Relaxed structures: amorphous Fe67B15Si11Zr7

A learned potential made each cell by melting and quenching, and DFT then relaxed it at 0 K.

A cell of the glass, with its volume free (B14Fe65Si11Zr7), relaxed in r2SCAN:
97
Lattice="10.4095 0 0 0 10.4095 0 0 0 10.4095" pbc="T T T"
Si 0.831 0.808 0.109
B 8.95 7.445 0.339
Fe 1.059 7.291 0.431
Fe 1.879 2.999 0.634
Fe 6.864 2.158 0.739
Fe 7.75 9.018 0.847
Fe 4.938 5.724 0.908
Fe 9.66 2.626 0.966
Fe 9.294 5.558 1.114
Si 7.055 4.477 1.229
Fe 2.517 5.334 1.25
Fe 5.483 9.832 1.282
Fe 3.646 7.883 1.441
Fe 3.085 1.208 1.512
Fe 4.7 3.418 1.479
B 7.438 0.462 1.668
Fe 9.594 0.029 1.792
Fe 1.522 9.7 1.829
B 0.594 6.107 2.107
Fe 9.754 7.976 2.212
Fe 0.353 4.058 2.389
Zr 6.97 7.012 2.415
B 3.54 9.842 2.467
Si 0.887 1.63 2.631
B 6.673 3.059 2.753
B 3.854 4.938 2.765
Fe 1.714 7.652 2.857
B 4.843 8.779 2.91
Fe 2.856 3.157 3.04
Zr 5.349 1.099 3.163
Fe 8.216 4.466 3.246
Fe 7.701 9.638 3.312
Zr 8.723 1.909 3.47
Fe 5.7 4.696 3.479
Fe 1.962 5.43 3.521
Fe 4.041 6.851 3.501
Fe 9.922 5.969 3.896
Fe 0.298 9.683 3.936
Fe 2.576 0.828 4.097
Si 8.881 7.944 4.53
Fe 6.034 8.339 4.475
Fe 3.517 9.141 4.585
B 5.512 6.239 4.706
Zr 0.983 3.411 5.025
Fe 3.622 5.053 5.109
B 6.515 10.359 5.07
Si 3.751 2.774 5.283
Fe 7.386 6.15 5.298
Zr 6.612 2.812 5.41
Si 8.889 4.405 5.529
Zr 1.633 7.193 5.502
Si 8.512 0.24 5.565
Fe 4.683 0.716 5.703
Fe 0.29 0.926 5.661
B 1.712 9.817 5.662
Fe 4.668 7.305 6.19
Fe 10.174 9.021 6.232
B 5.31 9.303 6.164
Fe 7.433 8.662 6.36
Fe 2.517 1.25 6.58
Fe 5.471 4.919 6.562
Fe 9.563 6.601 6.604
Fe 9.01 2.317 6.758
Fe 3.123 9.015 7.045
Fe 6.641 0.446 7.15
B 0.793 2.195 7.24
Fe 2.303 3.834 7.355
Fe 10.206 4.258 7.531
Si 3.147 6.049 7.475
Fe 7.619 4.479 7.577
Si 7.093 6.745 7.6
Fe 4.797 2.818 7.664
B 1.02 5.794 7.725
Fe 8.917 0.152 7.912
Si 4.341 0.481 8.023
Fe 0.975 10.312 8.042
Fe 5.443 8.623 8.123
B 9.861 8.584 8.11
Fe 1.293 7.71 8.304
Si 7.318 2.181 8.594
Fe 5.186 5.972 8.708
Fe 2.378 1.897 8.91
Fe 9.628 6.529 8.994
Fe 7.902 8.556 8.98
Fe 10.353 2.431 9.076
Fe 6.286 0.023 9.527
Fe 3.499 4.219 9.542
Fe 5.983 3.927 9.584
Fe 8.575 3.985 9.708
Fe 3.178 6.81 9.721
Fe 0.778 4.803 9.851
Fe 7.295 6.218 9.987
Zr 3.037 9.548 9.955
Fe 4.593 1.783 10.098
Fe 10.159 9.098 10.076
Fe 8.639 0.751 10.192
Fe 5.559 7.938 10.336

A cell of the glass, with its volume free (B16Fe69Si11Zr7), relaxed in r2SCAN:
103
Lattice="10.6278 0 0 0 10.6278 0 0 0 10.6278" pbc="T T T"
Fe 0.309 8.04 0.037
Fe 2.285 6.663 0.141
Fe 6.803 9.068 0.053
B 6.716 0.638 0.307
Fe 2.211 4.185 0.425
Fe 10.623 5.408 0.434
Fe 3.233 8.839 0.452
Fe 4.725 6.894 0.578
Zr 5.747 4.194 0.756
Si 6.979 6.649 0.798
Si 2.232 0.339 1.003
Zr 0.049 2.198 0.958
Fe 8.649 0.054 1.06
Fe 3.612 2.297 1.098
B 5.576 1.58 1.313
Fe 8.573 8.241 1.54
Fe 8.617 5.244 1.75
B 1.641 7.905 1.839
Fe 0.255 9.695 1.779
B 1.729 6.084 1.984
Fe 7.441 2.087 2.057
Fe 5.822 8.31 2.126
Fe 4.505 10.597 2.202
Fe 10.399 6.924 2.285
Fe 3.459 4.863 2.358
B 2.235 3.082 2.45
Fe 0.706 4.45 2.568
Fe 3.51 7.25 2.656
Fe 5.787 5.964 2.882
Fe 2.579 9.479 2.946
Si 9.268 3.371 2.971
Fe 9.262 0.949 3.203
Fe 2.541 1.197 3.23
Si 7.053 4.106 3.415
B 4.51 8.974 3.508
Zr 4.831 2.538 3.552
Si 7.661 7.343 3.595
Fe 0.542 2.347 3.74
Fe 9.376 8.977 3.657
Zr 6.893 10.172 3.704
Fe 0.951 8.188 4.031
Si 0.581 10.606 3.986
Fe 1.75 6.004 4.09
Fe 2.436 3.778 4.492
Fe 4.194 5.408 4.734
Zr 9.71 5.742 4.827
Fe 5.56 7.763 4.782
Fe 4.267 10.476 4.834
Si 3.207 7.764 4.944
B 8.977 10.548 4.992
Fe 6.876 5.632 5.214
Zr 8.268 2.515 5.348
Fe 2.133 9.901 5.514
Fe 2.227 1.663 5.595
Si 5.94 1.175 5.792
Si 0.387 3.327 5.772
Fe 8.197 8.257 5.848
Fe 5.602 3.642 5.871
Fe 10.444 1.017 5.983
Fe 10.361 9.271 6.006
Fe 1.814 5.194 6.373
B 3.676 4.114 6.461
Fe 6.025 9.53 6.516
Fe 1.519 7.636 6.643
B 10.16 7.283 6.804
Fe 8.177 0.042 6.883
Si 6.288 7.143 7.002
Fe 3.816 8.861 6.97
Fe 4.075 6.246 7.077
Fe 7.52 4.387 7.317
Fe 9.985 4.528 7.381
Fe 8.553 6.482 7.63
Zr 3.904 1.414 7.683
Fe 0.944 2.039 7.776
Fe 6.814 2.051 7.785
Fe 1.53 10.286 7.755
B 10.119 0.276 7.881
Fe 9.193 2.277 8.209
Fe 5.087 3.971 8.246
B 2.335 6.275 8.222
Fe 2.496 4.047 8.289
Fe 10.051 8.738 8.343
Fe 7.573 8.551 8.445
Fe 0.357 6.286 8.664
Fe 5.933 10.434 8.699
B 3.825 9.705 8.844
Fe 2.176 8.276 8.916
Fe 5.031 8.017 8.991
B 6.917 3.706 9.179
Fe 6.514 5.989 9.157
Fe 8.42 0.181 9.275
Si 0.39 3.747 9.393
Fe 3.859 5.545 9.487
B 2.509 10.456 9.611
Fe 8.727 4.618 9.677
Fe 2.176 1.888 9.778
Fe 5.647 2.13 9.85
B 3.781 3.317 9.798
Fe 0.292 10.536 9.889
Fe 8.813 7.023 10.049
B 9.106 9.11 10.282
Fe 8.001 2.349 10.387
Fe 4.462 0.229 10.489

A cell of the glass, with its volume free (B14Fe65Si11Zr7), relaxed in r2SCAN:
97
Lattice="10.4167 0 0 0 10.4167 0 0 0 10.4167" pbc="T T T"
Fe 6.742 8.389 0.134
Si 8.947 8.99 0.136
Si 5.907 2.474 0.522
Fe 0.602 2.306 0.574
Zr 4.196 4.688 0.705
Zr 4.789 10.398 0.693
Zr 0.539 7.26 0.881
Fe 4.535 7.457 0.854
Fe 8.44 2.503 1.102
Fe 7.594 0.166 1.196
Si 6.623 6.211 1.245
B 2.411 3.017 1.44
Si 2.728 8.906 1.612
Fe 10.035 0.142 1.67
Fe 1.206 4.672 1.754
Fe 8.798 5.326 1.759
Fe 2.213 0.903 1.959
B 9.876 3.671 1.973
Fe 2.783 6.51 2.003
Fe 8.451 7.914 2.12
Fe 6.562 3.989 2.244
Fe 4.264 2.32 2.347
Zr 6.011 8.46 2.841
B 8.712 1.292 2.879
Fe 6.542 1.612 2.86
Fe 0.362 2.136 3.005
Si 9.974 6.632 3.387
Fe 8.421 3.229 3.511
Fe 2.585 3.545 3.493
Fe 3.785 10.138 3.538
Fe 7.531 5.881 3.63
Zr 0.823 9.173 3.637
Zr 4.745 5.365 3.759
Si 3.437 7.827 3.84
Fe 8.05 10.04 3.791
Fe 10.377 4.446 4.015
Fe 1.905 5.782 4.042
Si 2.289 1.228 4.372
Si 5.789 0.179 4.527
Fe 9.904 0.83 4.806
Fe 4.61 2.307 4.839
Fe 6.659 3.786 5.161
Zr 8.366 7.914 5.209
Fe 0.613 7.254 5.374
Fe 5.424 7.624 5.387
Fe 7.528 1.468 5.452
B 6.741 5.943 5.502
Si 9.249 3.021 5.697
Fe 1.254 2.85 5.766
Fe 2.54 8.9 5.801
Fe 8.811 5.297 5.876
Fe 3.221 6.589 5.87
Fe 3.306 4.192 5.997
B 8.571 10.197 6.136
Fe 4.185 0.023 6.218
Fe 1.157 5.313 6.442
Fe 6.545 9.435 6.419
Fe 1.74 0.635 6.638
B 5.194 3.463 6.605
Fe 0.051 9.29 6.625
Fe 5.277 5.466 6.826
Fe 5.727 1.604 7.095
Fe 9.525 1.259 7.336
B 7.537 0.573 7.392
Fe 7.484 3.419 7.477
Fe 7.343 6.53 7.521
Si 9.709 7.011 7.451
Fe 1.724 7.397 7.533
Fe 4.343 8.022 7.536
Fe 3.445 2.386 7.596
Fe 10.21 3.906 7.635
B 1.913 3.856 7.662
B 1.902 9.338 8.023
Fe 8.308 9.065 8.105
B 0.577 0.058 8.304
Fe 3.264 5.558 8.284
B 6.395 8.117 8.393
Fe 3.543 0.09 8.529
B 8.762 5.047 8.489
Fe 1.177 2.027 8.605
Fe 5.901 10.078 8.577
Fe 5.227 3.675 8.737
Fe 0.701 5.871 8.955
Fe 0.2 8.534 9.043
B 5.037 1.558 9.103
Si 9.106 2.756 9.225
Fe 7.25 1.418 9.297
Fe 5.634 6.359 9.284
B 4.98 8.443 9.49
Fe 2.877 8.043 9.611
Fe 9.659 0.585 9.748
Fe 1.995 4.004 9.799
Fe 8.478 6.719 9.808
Fe 7.23 4.398 9.975
Fe 3.25 2.008 10.248
Fe 1.654 10.301 10.21
Fe 9.904 4.525 10.351

A cell of the glass, with its volume free (B16Fe69Si11Zr7), relaxed in r2SCAN:
103
Lattice="10.6041 0 0 0 10.6041 0 0 0 10.6041" pbc="T T T"
Si 6.421 1.874 0.026
Fe 1.071 5.696 0.252
Zr 1.071 8.604 0.337
Fe 9.037 1.616 0.439
Fe 5.718 6.348 0.609
Fe 0.558 0.724 0.777
Fe 3.113 10.38 0.805
Fe 7.379 3.763 1.122
Fe 7.343 10.442 1.147
Fe 9.807 4.301 1.211
Fe 3.217 6.934 1.152
Fe 4.92 3.502 1.366
B 10.155 6.513 1.405
Fe 5.182 8.874 1.366
Fe 8.064 6.119 1.496
Fe 2.435 1.855 1.644
B 0.177 2.556 1.768
B 4.338 5.404 1.831
Fe 8.969 8.22 1.827
Fe 5.141 0.846 1.912
B 6.874 7.804 1.907
Zr 2.167 4.301 2.124
B 1.423 10.289 2.253
Fe 9.702 10.333 2.368
Fe 1.245 6.891 2.511
Fe 2.837 8.788 2.563
Fe 6.2 5.128 2.701
Fe 8.794 2.006 2.824
B 4.581 9.743 3.133
Si 8.435 4.48 3.246
Si 4.115 2.441 3.349
Fe 6.49 2.736 3.38
Zr 4.931 7.265 3.425
Fe 6.903 9.634 3.352
Fe 2.938 0.422 3.483
Fe 0.556 1.297 3.472
Fe 0.016 3.758 3.702
Si 10.051 6.969 3.791
Fe 7.72 7.091 3.835
B 8.966 8.844 3.827
Fe 0.718 9.181 3.997
B 2.373 7.554 4.138
Fe 4.303 4.626 4.166
B 7.246 1.059 4.288
Fe 1.715 5.49 4.403
Fe 5.22 0.48 4.474
Fe 2.188 2.647 4.722
Fe 9.093 0.07 4.753
Fe 6.861 4.789 4.937
B 1.67 0.287 5.03
Fe 3.303 9.252 5.028
B 7.702 8.906 5.17
Fe 9.326 5.493 5.385
Zr 8.744 2.721 5.461
Si 3.625 6.831 5.677
Fe 9.539 8.32 5.812
Fe 5.759 8.486 5.85
Zr 5.332 2.662 5.938
Si 0.582 4.061 6.096
Si 7.379 6.725 6.147
Fe 7.014 0.131 6.194
Fe 0.572 1.572 6.201
Fe 2.909 4.471 6.23
Fe 3.176 0.828 6.344
Fe 5.214 5.369 6.407
Zr 1.09 7.168 6.364
B 4.894 10.356 6.422
Fe 1.332 9.933 6.898
Fe 9.289 0.293 7.19
Fe 3.636 8.646 7.286
Fe 7.515 4.496 7.442
Fe 7.865 8.735 7.451
Si 7.351 2.017 7.72
Fe 9.124 6.477 7.729
Fe 10.187 2.861 7.995
Fe 3.126 6.277 8.002
Fe 5.051 1.26 8.236
Fe 2.242 2.109 8.157
Si 3.961 3.857 8.211
Fe 5.663 9.485 8.198
Fe 1.517 4.483 8.33
Fe 10.266 8.827 8.304
Zr 5.812 6.795 8.446
B 2.068 8.241 8.583
Fe 0.662 6.713 8.823
B 9.106 1.431 8.913
Fe 2.983 10.383 8.889
Fe 0.394 0.559 9.003
Fe 7.524 0.131 9.15
Si 9.982 4.814 9.397
Fe 8.275 3.229 9.467
Fe 5.841 4.009 9.613
B 2.437 6.9 9.823
Fe 7.711 5.536 9.87
Fe 4.001 8.288 9.864
B 2.075 1.228 10.135
Fe 9.32 7.272 10.098
Fe 3.894 2.2 10.165
Fe 5.247 10.477 10.249
Fe 0.95 3.038 10.347
Fe 3.623 5.106 10.264
Fe 7.07 8.388 10.356
Si 9.307 9.798 10.495
